Relaxed surfaces of Y2Ir3Al5 (Ibam)

Miller indices refer to the conventional cell with roughly a = 10.1 Å, b = 12.6 Å, c = 5.7 Å. A slab's termination, or an adsorbate's site, needn't be the most stable one. Unless it was free, the lattice is the bulk crystal's, which may come from another functional.

A (121) slab (30 Al, 18 Ir and 12 Y atoms), relaxed in r2SCAN with the first 22 atoms held:
60
Lattice="8.5353 0 0 -3.7764 10.7171 0 0 0 26.8469" pbc="T T F"
Y -1.792 5.92 11.407
Y 0.831 8.814 11.545
Y 3.009 3.096 11.744
Al 1.389 5.768 12.079
Al 6.149 2.929 12.45
Ir 4.261 8.288 12.45
Ir 0.024 3.731 12.595
Al 2.373 0.091 12.82
Al 4.01 5.832 12.82
Ir 4.745 0.879 12.997
Al 2.93 10.187 13.375
Al -1.998 8.23 13.472
Ir -0.036 6.822 13.85
Al 0.699 1.869 14.027
Al 2.336 7.61 14.027
Ir 4.685 3.97 14.252
Al -1.44 4.771 14.397
Ir -3.328 10.13 14.397
Al 3.32 1.933 14.768
Y 1.701 4.604 15.103
Y 0.102 9.604 15.302
Y 6.501 1.78 15.44
Y -0.905 5.332 7.898
Y -2.669 10.108 8.134
Al -0.228 2.27 8.265
Ir 2.067 4.425 8.701
Al 0.805 9.819 8.683
Al 2.632 2.136 8.819
Ir 6.853 0.248 8.94
Al 5.266 7.114 8.967
Ir -0.883 7.967 9.116
Al 4.566 4.416 9.347
Al 1.243 6.751 9.319
Ir 6.671 3.24 9.889
Al 3.535 8.822 10.018
Al 0.4 4.006 10.244
Ir 2.812 0.26 10.308
Ir 3.371 6.323 10.437
Al 5.18 1.224 10.456
Al -2.348 8.932 10.907
Y -0.216 0.867 11.274
Y 4.926 6.834 15.573
Al 3.281 9.486 15.94
Ir 1.338 1.377 16.41
Al -0.471 6.477 16.391
Ir 1.897 7.44 16.539
Al 4.31 3.695 16.603
Al -2.602 9.596 16.829
Ir 6.573 4.461 16.958
Al 3.466 0.95 17.528
Al 0.143 3.285 17.499
Ir 1.816 10.45 17.731
Al 7.979 0.586 17.88
Ir -2.144 7.453 17.907
Al 2.077 5.565 18.028
Ir 2.642 3.276 18.146
Al 0.127 8.599 18.164
Al 4.937 5.43 18.582
Y 3.602 8.31 18.712
Y 5.614 2.369 18.949

A (101) slab (30 Al, 18 Ir and 12 Y atoms), relaxed in r2SCAN:
60
Lattice="8.5353 0 0 -0.9717 8.4799 0 0 0 29.1936" pbc="T T F"
Al 1.881 0.422 8.096
Ir 5.678 3.473 8.084
Al 6.11 1.042 8.238
Al 0.423 6.287 8.478
Y 3.594 6.796 8.502
Ir 7.201 8.137 8.468
Al 3.306 3.544 8.579
Al 6.426 5.701 8.602
Y -0.024 2.903 8.683
Ir 3.805 1.202 9.252
Ir 1.886 4.975 10.013
Al 7.79 0.701 10.612
Y 5.525 3.373 10.78
Ir 6.138 6.813 10.842
Al 5.188 0.057 10.946
Al 2.347 2.599 10.926
Al -0.466 5.16 10.881
Y 1.065 7.913 11.079
Al 3.816 5.885 11.318
Ir -0.085 2.803 11.645
Ir 3.822 1.405 12.593
Al 7.467 6.776 12.984
Y 1.759 4.751 13.272
Al 1.394 1.575 13.364
Al 7.136 4.089 13.359
Ir 5.216 5.822 13.366
Al 3.262 7.53 13.38
Y 6.805 0.865 13.529
Al 4.514 3.458 13.715
Ir 0.875 7.673 14.147
Ir 0.036 2.917 15.047
Al 4.932 7.133 15.479
Y 3.613 1.246 15.665
Al 0.489 0.536 15.83
Al 6.185 3.061 15.813
Ir 4.231 4.769 15.828
Al 2.31 6.502 15.834
Y 7.687 5.84 15.921
Al 1.979 3.815 16.21
Ir 6.596 0.706 16.601
Ir 0.996 7.788 17.549
Al 5.631 4.705 17.875
Y -0.154 2.678 18.115
Al 5.231 2.054 18.248
Al 1.377 5.43 18.313
Al 7.1 7.992 18.268
Ir 3.309 3.777 18.352
Y 3.922 7.218 18.413
Al 2.628 1.41 18.582
Ir 7.56 5.616 19.181
Ir 6.613 0.909 19.942
Y 0.935 7.688 20.511
Al 3.021 4.89 20.592
Al 6.14 7.047 20.614
Ir 2.246 2.454 20.725
Y 5.852 3.794 20.691
Al 0.488 4.303 20.716
Al 4.308 1.069 20.955
Al 0.002 1.689 21.098
Ir 3.769 7.118 21.109

A (011) slab (20 Al, 12 Ir and 8 Y atoms), relaxed in r2SCAN:
40
Lattice="8.5353 0 0 -2.8653 8.04 0 0 0 25.1898" pbc="T T F"
Al 5.436 2.513 7.682
Al 4.128 6.777 7.822
Y 2.013 2.022 8.305
Ir 3.861 4.392 8.361
Ir 7.17 1.014 8.629
Al 1.592 5.4 8.721
Y 6.857 4.664 9.301
Al 4.916 0.418 9.366
Ir 0.008 7.153 9.468
Al -2.389 7.721 9.635
Al 4.295 2.984 10.268
Al -0.114 2.244 10.434
Ir 1.891 3.63 10.716
Y 3.666 6.179 10.876
Ir 6.164 1.672 11.276
Al 0.513 5.681 11.358
Ir -1.967 6.301 11.739
Y 2.758 0.786 11.826
Al 5.917 3.98 12.184
Al 8.135 0.319 12.346
Al 3.254 3.688 12.844
Al 5.473 0.026 13.006
Y 0.097 3.221 13.364
Ir 1.956 5.745 13.451
Al -0.524 6.366 13.832
Ir 5.226 2.335 13.914
Y 4.858 5.868 14.314
Ir 0.963 0.377 14.474
Al 2.968 1.762 14.756
Al 7.095 1.022 14.922
Al 2.378 4.325 15.555
Ir -0.019 4.893 15.722
Al 6.474 3.589 15.823
Y 1.668 7.382 15.889
Al -1.603 6.647 16.469
Ir 4.22 2.992 16.561
Ir 4.664 7.655 16.829
Y 0.842 1.984 16.885
Al 4.397 5.27 17.367
Al 5.954 1.494 17.507

A (120) slab (40 Al, 24 Ir and 16 Y atoms), relaxed in r2SCAN:
80
Lattice="5.6856 0 0 0 23.4405 0 0 0 25.5956" pbc="T T F"
Ir 2.843 1.706 7.915
Al 2.843 7.007 8.009
Al 1.428 9.223 8.246
Al 4.258 9.223 8.246
Al 2.843 16.966 8.432
Ir 2.843 19.43 8.607
Y 0 0.816 8.684
Al 1.507 3.548 8.722
Al 4.179 3.548 8.722
Al 2.843 13.317 8.691
Y 0 12.042 8.917
Y 0 18.566 8.908
Ir 1.254 15.157 8.999
Ir 4.432 15.157 8.999
Y 0 6.536 9.179
Al 1.404 21.443 9.151
Al 4.282 21.443 9.151
Ir 2.843 10.971 9.36
Al 2.843 0.162 9.687
Ir 2.843 5.381 9.785
Ir 0 9.324 10.354
Ir 0 3.745 10.689
Al 0 14.333 10.913
Al 1.423 16.66 10.941
Al 4.263 16.66 10.941
Y 2.843 8.237 11.163
Y 2.843 19.595 11.312
Al 0 20.816 11.43
Y 2.843 2.612 11.53
Al 1.458 11.031 11.504
Al 4.227 11.031 11.504
Ir 1.417 22.835 11.523
Ir 4.269 22.835 11.523
Al 0 1.452 11.574
Y 2.843 13.894 11.784
Al 1.42 5.484 11.864
Al 4.265 5.484 11.864
Ir 0 18.429 11.965
Al 0 7.791 12.261
Ir 0 12.756 12.659
Ir 2.843 16.941 12.936
Al 2.843 21.905 13.334
Ir 2.843 11.268 13.63
Al 1.423 0.772 13.732
Al 4.263 0.772 13.732
Y 0 15.802 13.812
Al 2.843 4.804 14.022
Y 0 3.644 14.066
Ir 1.426 6.862 14.072
Ir 4.26 6.862 14.072
Al 1.385 18.666 14.091
Al 4.301 18.666 14.091
Al 2.843 8.881 14.166
Y 0 10.101 14.284
Y 0 21.46 14.432
Al 1.42 13.036 14.655
Al 4.266 13.036 14.655
Al 2.843 15.363 14.682
Ir 2.843 2.511 14.907
Ir 2.843 20.372 15.242
Ir 0 0.875 15.811
Al 0 6.094 15.908
Ir 0 18.726 16.236
Al 1.439 8.254 16.445
Al 4.246 8.254 16.445
Y 2.843 23.161 16.417
Ir 1.589 14.54 16.596
Ir 4.096 14.54 16.596
Y 2.843 11.13 16.688
Y 2.843 17.655 16.679
Al 1.336 2.709 16.873
Al 4.35 2.709 16.873
Y 2.843 5.44 16.912
Al 0 16.38 16.905
Ir 0 10.267 16.988
Al 0 12.731 17.164
Al 1.415 20.473 17.349
Al 4.271 20.473 17.349
Al 0 22.689 17.587
Ir 0 4.551 17.681

A (211) slab (30 Al, 18 Ir and 12 Y atoms), relaxed in r2SCAN:
60
Lattice="8.5353 0 0 -0.9219 11.6899 0 0 0 25.6729" pbc="T T F"
Al 0.397 4.569 7.694
Al 6.36 5.001 7.73
Y 3.507 3.999 7.978
Al 0.944 1.973 8.466
Ir 7.218 2.765 8.495
Al 2.365 8.83 8.534
Y 5.504 8.269 8.645
Ir 1.877 6.364 8.72
Al 5.178 1.337 8.819
Al 8.011 6.57 9.273
Ir -0.052 8.98 9.373
Ir 3.824 10.635 9.476
Ir 2.897 1.736 9.841
Y 6.722 11.511 9.937
Al 1.379 10.967 10.022
Al 3.895 6.073 10.063
Ir 6.195 4.957 10.19
Y 1.071 4.189 10.715
Al 6.869 2.667 10.852
Al 4.261 3.486 10.882
Al 7.098 8.581 11.283
Al 4.474 9.273 11.315
Y 1.682 7.906 11.392
Al 1.402 1.191 11.917
Ir 5.242 6.992 11.921
Al 7.523 5.983 12.022
Y 4.513 0.456 12.113
Ir 0.024 10.4 12.237
Ir 7.513 1.312 12.731
Al 3.312 5.44 12.663
Ir 2.905 2.992 12.942
Al 6.184 10.554 13.009
Ir 0.936 5.594 13.436
Y 5.905 3.848 13.56
Al 1.974 10.012 13.651
Al 0.481 3.114 13.756
Ir 4.255 9.002 13.752
Y 7.814 8.089 14.281
Al 5.022 6.721 14.357
Al 2.398 7.414 14.39
Al 6.157 0.818 14.791
Al 3.549 1.638 14.821
Y 0.812 0.115 14.958
Ir 3.301 11.037 15.483
Al 5.601 9.921 15.61
Y 2.775 4.483 15.735
Al 8.117 5.027 15.651
Ir 7.522 2.569 15.832
Ir 5.673 5.36 16.197
Ir 1.013 7.014 16.3
Al 1.485 9.424 16.4
Al 5.241 2.967 16.854
Y 3.992 7.726 17.028
Ir 7.619 9.63 16.953
Al 7.131 7.165 17.139
Ir 3.2 1.539 17.178
Al 0.939 2.331 17.207
Y 6.912 0.305 17.694
Al 3.137 10.993 17.943
Al 0.564 11.425 17.979

A (010) slab (20 Al, 12 Ir and 8 Y atoms), relaxed in r2SCAN with the first 16 atoms held:
40
Lattice="5.6856 0 0 0 9.8382 0 0 0 29.2517" pbc="T T F"
Al 2.843 3.161 12.5
Al 0 6.677 12.5
Y 0 2.209 13.309
Y 2.843 7.63 13.309
Ir 2.843 0.874 13.362
Ir 0 8.965 13.362
Al 1.421 4.919 14.02
Al 4.264 4.919 14.02
Al 1.421 0 15.232
Al 4.264 0 15.232
Y 2.843 2.711 15.943
Ir 0 4.045 15.89
Ir 2.843 5.793 15.89
Y 0 7.128 15.943
Al 0 1.758 16.752
Al 2.843 8.08 16.752
Al 1.421 0 7.957
Al 4.264 0 7.957
Ir 0 1.09 9.607
Ir 2.843 8.749 9.607
Y 2.843 2.368 9.701
Y 0 7.47 9.701
Al 0 3.443 10.225
Al 2.843 6.395 10.225
Al 1.421 0 11.413
Al 4.264 0 11.413
Ir 1.421 4.919 11.498
Ir 4.264 4.919 11.498
Ir 1.421 0 17.753
Ir 4.264 0 17.753
Al 1.421 4.919 17.838
Al 4.264 4.919 17.838
Al 2.843 1.476 19.026
Al 0 8.362 19.026
Y 0 2.551 19.551
Ir 2.843 3.83 19.645
Ir 0 6.009 19.645
Y 2.843 7.287 19.551
Al 1.421 4.919 21.294
Al 4.264 4.919 21.294

A (411) slab (50 Al, 30 Ir and 20 Y atoms), relaxed in r2SCAN:
100
Lattice="11.7262 0 0 2.785 13.6697 0 0 0 27.7384" pbc="T T F"
Al 10.747 1.883 8.12
Al 2.023 3.587 8.493
Al 14.201 13.012 9.009
Ir 1.21 1.351 9.058
Al 2.511 8.333 9.127
Y 9.195 9.441 9.122
Al 8.516 3.518 9.158
Y 6.476 0.396 9.432
Al 11.927 5.345 9.382
Ir 11.826 7.78 9.374
Ir 2.632 5.82 9.463
Y 5.269 4.327 9.558
Al 3.457 1.486 9.709
Ir 11.806 12.545 9.663
Al 7.485 6.455 9.807
Ir 2.764 10.678 9.92
Y 5.438 8.959 10.03
Ir 10.866 3.244 10.141
Al 12.102 10.12 10.058
Al 9.325 1.157 10.435
Al 9.965 6.869 10.635
Y 4.955 12.482 10.866
Ir 7.481 10.776 11.063
Al 9.967 11.61 11.118
Al 11.96 1.293 11.25
Ir 8.746 4.771 11.287
Al 4.15 6.484 11.319
Ir 4.879 2.013 11.526
Al 7.258 2.721 11.467
Y 2.125 3.747 11.531
Al 7.938 8.413 11.705
Ir 10.352 9.162 11.728
Y 12.951 7.466 11.853
Ir 7.536 0.294 12.054
Al 11.05 4.756 12.076
Al 3.258 9.773 12.104
Al 7.859 13.162 12.091
Ir 6.527 6.309 12.165
Y 12.995 12.244 12.16
Al 5.14 4.241 12.625
Al 5.887 10.077 12.823
Al 3.078 1.142 13.228
Y 9.798 2.252 13.346
Ir 4.477 7.967 13.284
Ir 0.642 0.442 13.453
Al 7.727 4.539 13.498
Al 11.815 9.735 13.619
Al 3.109 5.867 13.79
Y 9.751 6.909 13.81
Ir 6.163 12.353 13.792
Ir 12.459 5.209 13.946
Y 8.872 10.653 13.928
Al 3.787 11.695 13.948
Al 6.808 7.826 14.119
Al 10.895 13.023 14.24
Ir 3.469 3.45 14.286
Y 6.04 1.64 14.393
Al 1.033 2.75 14.511
Ir 2.42 9.594 14.455
Al 12.736 7.485 14.915
Al 13.483 13.321 15.114
Al 10.764 4.4 15.648
Y 5.627 5.317 15.579
Al 3.639 7.788 15.635
Ir 12.096 11.253 15.573
Ir 8.301 3.598 15.684
Al 7.572 12.805 15.663
Y 5.672 10.095 15.885
Ir 8.27 8.4 16.01
Al 10.684 9.149 16.033
Y 1.986 0.145 16.208
Ir 10.958 1.879 16.212
Al 8.58 1.171 16.271
Al 2.746 11.078 16.419
Al 3.877 2.599 16.489
Ir 9.876 12.791 16.452
Al 8.656 5.952 16.621
Ir 11.141 6.786 16.676
Y 1.941 5.08 16.872
Al 8.657 10.692 17.103
Al 6.513 2.735 17.303
Ir 4.971 0.648 17.597
Al 6.52 7.442 17.681
Y 13.184 8.602 17.708
Ir 4.132 6.883 17.818
Al 11.138 11.106 17.931
Al 0.654 2.406 18.029
Ir 6.816 5.016 18.075
Y 13.354 13.235 18.18
Y 9.362 3.496 18.306
Ir 4.264 11.741 18.275
Ir 6.797 9.781 18.364
Al 6.696 12.217 18.356
Al 7.322 0.374 18.58
Y 9.428 8.12 18.616
Al 4.385 9.229 18.611
Ir 2.901 2.541 18.68
Al 4.421 4.55 18.73
Al 2.089 0.305 19.246
Al 5.091 2.009 19.619

A (341) slab (50 Al, 30 Ir and 20 Y atoms), relaxed in r2SCAN:
100
Lattice="8.5353 0 0 0.0109 19.6906 0 0 0 25.6468" pbc="T T F"
Al 6.333 18.624 7.811
Al 2.939 1.039 8.188
Y 7.423 6.461 8.205
Al 1.634 13.456 8.248
Al 4.976 8.927 8.291
Ir 7.407 9.151 8.439
Al 0.443 19.194 8.385
Ir 0.894 2.217 8.489
Ir 7.652 13.068 8.491
Al 7.082 1.49 8.633
Y 7.837 16.08 8.582
Al 1.139 8.291 8.785
Al 3.359 11.016 8.766
Y 4.753 13.962 8.769
Ir 4.974 0.451 9.149
Al 6.065 11.232 9.054
Ir 4.96 16.977 9.116
Al 2.591 16.183 9.205
Ir 2.068 5.998 9.317
Y 4.645 3.502 9.392
Al 4.444 6.572 9.746
Al 7.836 3.69 9.768
Ir 3.185 8.668 9.968
Y 0.583 11.179 10.04
Al 1.886 3.815 10.348
Al 3.371 18.559 10.27
Ir 1.022 14.581 10.394
Ir 0.931 17.777 10.389
Al 7.171 13.744 10.661
Ir 6.357 5.385 10.776
Y 1.012 1.061 10.904
Al 0.241 6.076 10.883
Y 6.604 8.56 10.986
Ir 4.249 11.064 11.085
Al 5.471 15.779 11.098
Y 6.491 18.669 11.146
Ir 6.608 2.055 11.25
Al 2.895 13.194 11.174
Al 4.271 1.184 11.451
Al 1.288 8.589 11.668
Al 8.138 16.109 11.773
Al 6.49 11.473 11.962
Ir 5.179 13.569 12.195
Y 3.007 5.97 12.416
Al 3.916 8.936 12.362
Y 2.691 16.165 12.389
Ir 2.752 2.9 12.498
Al 5.212 3.669 12.475
Al 2.266 11.095 12.752
Ir 2.94 19.223 12.781
Ir 8.422 10.321 12.866
Al 0.56 18.448 12.895
Ir 0.063 6.953 13.149
Y 8.344 3.884 13.231
Al 6.139 6.184 13.171
Al 7.434 0.917 13.285
Y 0.135 13.379 13.258
Ir 6.182 15.975 13.452
Al 4.872 18.071 13.684
Al 3.224 13.434 13.873
Al 1.528 1.265 13.979
Al 7.079 8.669 14.196
Ir 4.742 7.798 14.397
Y 4.871 10.875 14.501
Al 5.89 13.765 14.549
Al 8.467 16.35 14.473
Ir 7.113 18.48 14.561
Y 4.746 1.293 14.661
Y 1.804 8.792 14.743
Al 2.574 3.777 14.764
Ir 4.993 4.469 14.871
Al 4.191 15.8 14.986
Al 0.929 6.038 15.298
Ir 1.895 11.767 15.258
Ir 1.804 14.963 15.253
Al 7.991 10.985 15.377
Y 2.244 18.365 15.607
Ir 8.166 1.185 15.679
Al 6.907 3.282 15.901
Al 3.515 6.164 15.878
Ir 0.748 3.855 16.33
Y 6.706 6.352 16.255
Al 0.236 13.361 16.442
Ir 6.377 9.403 16.498
Ir 6.402 12.567 16.531
Al 5.296 18.311 16.592
Al 1.676 1.562 16.862
Y 6.609 15.581 16.878
Al 8.003 18.528 16.881
Al 4.269 8.363 17.014
Y 3.524 13.464 17.065
Ir 3.944 0.702 17.207
Ir 1.922 7.636 17.158
Ir 3.71 16.476 17.156
Al 2.384 10.349 17.262
Al 6.375 0.926 17.356
Y 3.928 3.392 17.442
Al 1.192 16.088 17.399
Al 8.412 8.814 17.459
Al 5.029 10.92 17.836

A (100) slab (30 Al, 18 Ir and 12 Y atoms), relaxed in r2SCAN:
60
Lattice="5.6856 0 0 0 12.7394 0 0 0 29.5555" pbc="T T F"
Y 2.843 4.886 7.953
Y 0 7.853 7.953
Al 2.843 0.818 8.24
Al 0 11.921 8.24
Ir 0 4.626 9.02
Ir 2.843 8.113 9.02
Al 1.389 2.613 9.627
Al 4.297 2.613 9.627
Al 1.454 10.127 9.627
Al 4.232 10.127 9.627
Ir 1.421 0 10.031
Ir 4.264 0 10.031
Al 1.421 6.37 10.124
Al 4.264 6.37 10.124
Ir 2.843 4.384 10.787
Ir 0 8.355 10.787
Al 0 1.151 11.641
Al 2.843 11.589 11.641
Y 0 4.389 12.082
Y 2.843 8.35 12.082
Y 2.843 1.869 12.487
Y 0 10.871 12.487
Al 2.843 5.359 13.021
Al 0 7.38 13.021
Ir 0 1.941 13.925
Ir 2.843 10.799 13.925
Al 1.421 0 14.778
Al 4.264 0 14.778
Al 1.421 3.799 14.778
Al 4.264 3.799 14.778
Ir 1.421 6.37 14.778
Ir 4.264 6.37 14.778
Al 1.421 8.94 14.778
Al 4.264 8.94 14.778
Ir 2.843 1.941 15.631
Ir 0 10.799 15.631
Al 0 5.359 16.534
Al 2.843 7.38 16.534
Y 0 1.869 17.069
Y 2.843 10.871 17.069
Y 2.843 4.389 17.474
Y 0 8.35 17.474
Al 2.843 1.151 17.914
Al 0 11.589 17.914
Ir 0 4.384 18.769
Ir 2.843 8.355 18.769
Al 1.421 6.37 19.431
Al 4.264 6.37 19.431
Ir 1.421 0 19.525
Ir 4.264 0 19.525
Al 1.454 2.613 19.928
Al 4.232 2.613 19.928
Al 1.389 10.127 19.928
Al 4.297 10.127 19.928
Ir 2.843 4.626 20.536
Ir 0 8.113 20.536
Al 0 0.818 21.315
Al 2.843 11.921 21.315
Y 0 4.886 21.603
Y 2.843 7.853 21.603

A (110) slab (20 Al, 12 Ir and 8 Y atoms), relaxed in r2SCAN with the first 14 atoms held:
40
Lattice="5.6856 0 0 2.8428 8.048 0 0 0 29.6251" pbc="T T F"
Y 2.843 3.891 12.976
Ir 2.843 7.056 13.1
Al 1.421 1.063 13.582
Al 4.264 1.063 13.582
Ir 5.686 3.117 14.065
Y 5.686 6.282 14.189
Ir 2.843 2.049 15.448
Al 2.843 6.34 15.437
Al 4.264 4.063 15.899
Al 7.107 4.063 15.899
Y 5.686 1.191 16.472
Al 5.686 8.017 16.731
Ir 4.264 6.104 17.475
Ir 7.107 6.104 17.475
Al 5.686 4.375 7.851
Ir 5.686 0.108 8.02
Al 1.436 2.131 8.007
Al 4.25 2.131 8.007
Al 2.843 5.802 8.732
Y 5.686 7.409 8.708
Ir 4.254 4.064 9.81
Ir 7.118 4.064 9.81
Al 2.843 2.13 10.393
Y 5.686 0.95 10.618
Al 4.255 6.14 11.252
Al 7.116 6.14 11.252
Ir 2.843 0.075 11.688
Al 5.686 3.85 11.791
Al 5.686 4.192 18.244
Y 2.843 2.912 18.459
Al 1.421 0.086 19.073
Al 4.264 0.086 19.073
Al 2.843 5.854 19.457
Ir 5.686 2.117 19.594
Y 5.686 5.915 20.844
Ir 2.843 0.908 20.935
Al 1.483 3.051 21.405
Al 4.203 3.051 21.405
Ir 2.843 5.097 21.669
Y 5.686 0.1 21.85

A (132) slab (50 Al, 30 Ir and 20 Y atoms), relaxed in r2SCAN:
100
Lattice="8.5353 0 0 -0.9111 18.1729 0 0 0 27.1152" pbc="T T F"
Al -0.639 16.161 7.577
Ir 0.301 0.229 8.348
Y 4.022 6.153 8.566
Al 6.886 12.201 8.643
Al 2.01 15.243 8.592
Al 2.745 0.258 8.672
Al 3.495 2.999 8.808
Y 7.803 8.973 8.832
Ir -0.165 14.155 8.785
Al 7.747 2.489 8.937
Al 7.46 5.698 8.995
Al 5.771 17.835 9.048
Ir 5.757 3.917 9.24
Al 2.429 8.842 9.19
Ir 3.584 16.909 9.298
Y 1.84 12.044 9.364
Ir 1.083 6.777 9.462
Y 5.398 14.703 9.73
Ir 1.513 2.03 9.983
Al 4.97 8.674 10.025
Ir 5.167 11.101 10.025
Al 1.664 4.51 10.152
Y 0.019 16.714 10.566
Ir 5.715 6.528 10.907
Y 4.794 1.339 10.991
Al 4.28 4.457 11.099
Ir 0.841 9.533 11.08
Al 7.402 10.943 11.074
Al -0.541 13.583 11.074
Ir 1.902 14.247 11.19
Al 7.95 1.066 11.313
Al 8.112 7.264 11.347
Al 3.266 10.173 11.452
Al 3.863 12.778 11.47
Al 3.242 16.344 11.546
Ir 5.672 17.143 11.587
Y 7.474 4.119 11.705
Y 2.712 6.998 11.945
Al 2.014 0.986 12.214
Ir 2.361 3.442 12.379
Ir 6.124 12.56 12.415
Al 6.4 15.06 12.633
Y 5.879 8.976 12.937
Y 1.075 11.888 13.08
Al 5.291 5.866 13.308
Al 0.579 14.984 13.255
Ir 6.568 1.707 13.391
Al 4.63 3.198 13.441
Ir 1.836 17.13 13.367
Al 0.474 8.729 13.473
Al 4.296 17.733 13.642
Al 1.051 5.092 13.675
Ir 7.649 6.582 13.724
Ir 2.934 9.332 13.748
Al 0.39 2.423 13.807
Al 4.19 11.478 13.86
Y 3.695 14.574 14.035
Y 7.426 17.486 14.178
Al 6.905 11.403 14.482
Ir 3.32 4.847 14.736
Ir 7.181 13.903 14.7
Al 3.667 7.304 14.901
Y 2.968 1.291 15.17
Y 6.743 4.171 15.41
Ir 7.633 9.319 15.528
Al 1.527 10.119 15.57
Al 0.907 13.684 15.645
Al 1.504 16.289 15.663
Al 6.104 1.025 15.768
Al 6.267 7.224 15.802
Ir 2.868 12.215 15.925
Al 1.401 3.833 16.016
Al 5.311 12.88 16.041
Al 5.903 15.519 16.041
Ir 3.928 16.93 16.035
Y 0.887 6.951 16.124
Ir -0.034 1.762 16.208
Y 4.751 9.748 16.55
Al 4.017 3.779 16.964
Ir 4.167 6.26 17.133
Ir -0.397 15.361 17.091
Al -0.2 17.788 17.09
Y 7.907 11.759 17.385
Ir 4.597 1.512 17.653
Ir 1.186 9.553 17.817
Y 2.93 14.418 17.751
Ir -0.076 4.372 17.875
Al 2.341 17.62 17.925
Al 6.756 2.591 18.12
Al 7.534 8.627 18.067
Al 6.47 5.8 18.178
Al 2.186 5.29 18.307
Ir 4.934 12.307 18.33
Y 5.502 17.489 18.283
Al 2.936 8.031 18.443
Y 1.659 2.137 18.549
Al 2.76 11.219 18.523
Al 6.419 14.261 18.472
Ir 5.38 8.06 18.767
Al 5.409 10.301 19.538

A (141) slab (40 Al, 24 Ir and 16 Y atoms), relaxed in r2SCAN:
80
Lattice="11.3629 0 0 -0.0082 11.7262 0 0 0 26.0728" pbc="T T F"
Ir 2.419 7.606 7.977
Al 10.679 10.861 8.237
Al 8.454 6.969 8.301
Al 2.45 5.262 8.473
Ir 7.889 4.514 8.572
Ir 10.279 8.551 8.636
Y 6.001 2.014 8.687
Al 10.253 4.82 8.689
Y 0.985 2.223 8.821
Al 4.595 7.988 8.908
Al 4.922 10.716 8.87
Al 9.08 2.17 9.136
Al 5.441 4.957 9.161
Y 2.038 9.839 9.537
Ir 3.604 3.434 9.613
Al 0.686 7.124 9.624
Y 7.929 9.932 9.622
Ir 6.584 6.968 9.863
Al 3.553 0.946 10.097
Ir 0.703 4.672 10.226
Ir 10.58 0.408 10.256
Al 7.665 3.763 10.753
Al 10.674 9.443 10.902
Ir 5.048 9.202 11.06
Ir 7.785 1.355 11.169
Y 3.354 6.214 11.241
Y 9.45 6.456 11.246
Al 5.784 11.632 11.177
Al 2.137 3.091 11.538
Al 1.361 0.51 11.563
Al 7.153 8.267 11.948
Al 6.349 5.748 12.014
Ir 0.811 7.751 12.114
Y 10.464 2.644 12.167
Al 2.871 9.004 12.223
Y 5.09 2.732 12.251
Al 9.232 11.42 12.33
Ir 3.599 11.366 12.389
Al 0.686 5.282 12.685
Ir 9.25 9 12.933
Ir 7.778 4.072 13.14
Al 4.98 7.79 13.388
Ir 2.066 1.707 13.683
Al 7.796 1.652 13.743
Y 0.575 10.34 13.822
Al 2.795 4.068 13.85
Y 6.564 10.428 13.906
Ir 4.854 5.321 13.959
Al 9.875 4.805 14.125
Al 10.679 7.325 14.058
Al 4.312 0.836 14.51
Al 3.528 9.981 14.535
Y 7.578 6.616 14.826
Y 2.311 6.858 14.831
Al 11.244 1.441 14.896
Ir 9.243 11.717 14.904
Ir 0.617 3.87 15.012
Al 6.354 3.629 15.171
Al 9.363 9.309 15.32
Ir 6.456 0.938 15.817
Ir 4.962 8.401 15.847
Al 2.12 0.4 15.975
Ir 10.444 6.105 16.21
Al 4.979 5.948 16.448
Y 9.099 3.14 16.451
Y 3.627 3.234 16.536
Ir 2.061 9.638 16.459
Al 0.225 8.115 16.911
Al 7.948 10.902 16.937
Al 0.743 2.357 17.203
Al 1.07 5.084 17.164
Y 4.681 10.849 17.252
Ir 6.749 4.522 17.436
Al 6.776 8.253 17.383
Y 11.027 11.058 17.385
Ir 9.139 8.558 17.501
Al 3.215 7.81 17.6
Al 6.349 2.212 17.835
Al 8.574 6.104 17.772
Ir 3.246 5.466 18.096
